Relaxed structures from a DFT study of the gas-phase reaction SiCl3(CH2CH2CH3) + SiH3NHSiH3 → SiCl2(N(SiH3)2)(CH2CH2CH3) + HCl; second reactant: a molecular model of an imide bridge, surface modeled: silicon nitride

They can include metastable forms and fragments. Learned potentials proposed many of the starting structures.

A free molecule (3 C, 2 Cl, 13 H, 1 N and 3 Si atoms, singlet), relaxed in ωB97X-D3(BJ):
22
pbc="F F F"
C -0.512 2.371 0.136
H -0.685 2.847 1.115
H -0.696 3.125 -0.644
H -1.27 1.58 0.017
C 0.906 1.813 0.037
H 1.035 1.317 -0.941
H 1.63 2.645 0.046
C 1.273 0.828 1.158
H 2.311 0.478 1.037
H 1.231 1.323 2.144
Si 0.2 -0.681 1.256
Cl -1.487 -0.32 2.371
Cl 1.251 -2.14 2.251
N -0.326 -1.266 -0.255
Si -1.986 -1.658 -0.599
H -2.524 -2.671 0.339
H -2.848 -0.452 -0.578
H -1.979 -2.222 -1.977
Si 0.855 -1.653 -1.471
H 2.184 -1.239 -0.953
H 0.871 -3.108 -1.762
H 0.566 -0.918 -2.728
